Relaxed structures: Al0.625Ga0.375As/Al0.6875Ga0.3125As0.6875Sb0.3125 on GaAs(001)

Each layer is strained to the substrate's lattice, and an alloy is one quasirandom cell.

A superlattice of the two layers (Al35As40Ga13Sb8), relaxed in r2SCAN:
96
Lattice="7.9917 0 0 0 7.9917 0 0 0 34.8912" pbc="T T T"
Al 7.966 0.097 0.733
Al 0.005 3.889 0.697
Ga 3.992 3.921 0.703
Al 4.022 0.088 0.763
As 1.991 0.029 2.135
As 1.995 3.959 2.13
As 5.998 3.962 2.126
As 6.002 0.032 2.183
Al 1.995 5.988 3.521
Al 5.998 5.978 3.534
Al 1.998 1.997 3.584
Al 5.994 2.012 3.599
As 3.994 5.989 4.945
As 0.003 1.998 4.994
As 3.994 2 4.992
As 0.003 5.989 4.952
Ga 0.002 4.002 6.393
Ga 3.993 4.004 6.39
Al 0.003 7.98 6.386
Ga 3.997 7.981 6.388
As 1.999 4 7.805
As 5.992 4 7.804
As 1.997 7.985 7.805
As 5.996 7.985 7.803
Al 1.999 1.999 9.208
Ga 5.991 1.998 9.218
Al 1.998 5.989 9.214
Ga 5.991 5.992 9.223
As 0.006 2.001 10.633
As 3.989 1.997 10.634
As 0.006 5.989 10.631
As 3.989 5.991 10.63
Al 0.007 7.987 12.037
Al 3.989 7.985 12.043
Ga 3.998 3.999 12.053
Al 7.987 3.998 12.051
As 5.994 7.98 13.429
As 1.995 4.003 13.475
As 5.994 4.004 13.478
As 1.997 7.981 13.471
Al 5.991 1.97 14.844
Al 1.999 1.996 14.874
Al 1.998 5.993 14.911
Al 5.992 6.02 14.883
As 4.01 1.985 16.266
As 7.975 1.977 16.263
As 4.009 6.013 16.323
As 7.976 6.011 16.32
Al 0.002 0.025 17.742
Al 4.09 3.972 17.681
Al 7.895 3.968 17.671
Ga 3.992 0.033 17.751
As 5.999 0.041 19.157
As 1.99 0.064 19.191
As 5.997 3.938 19.197
Sb 1.993 3.951 19.205
Al 5.993 6.007 20.501
Al 1.998 6.106 20.623
Al 5.999 1.961 20.691
Al 1.991 1.907 20.817
As 4.035 1.942 22.168
As 7.951 1.946 22.204
Sb 4.036 6.026 22.203
Sb 7.951 6.028 22.203
Ga 4.077 3.877 23.644
Al 7.877 3.889 23.675
Al 4.011 0.114 23.772
Al 7.976 0.091 23.8
As 2.015 0.07 25.203
As 5.977 0.052 25.194
As 5.967 3.944 25.19
Sb 2.008 3.966 25.187
Ga 5.925 6.011 26.55
Al 5.984 1.979 26.667
Ga 2.1 6.099 26.654
Ga 2.003 1.934 26.777
As 7.948 1.948 28.122
As 4.033 1.97 28.13
As 4.046 6.033 28.125
Sb 7.971 6.018 28.14
Al 4.084 3.984 29.499
Ga 4.036 0.027 29.609
Al 7.892 3.862 29.594
Al 7.973 0.112 29.708
As 2.028 0.086 31.061
As 5.978 0.055 31.113
Sb 2.02 3.946 31.076
As 5.961 3.921 31.068
Al 5.995 5.973 32.394
Al 1.997 6.118 32.474
Al 5.966 1.996 32.625
Al 2.029 1.911 32.706
As 4.019 1.973 34.125
As 7.973 1.976 34.07
Sb 4.02 6.016 34.075
Sb 7.969 6.005 34.072
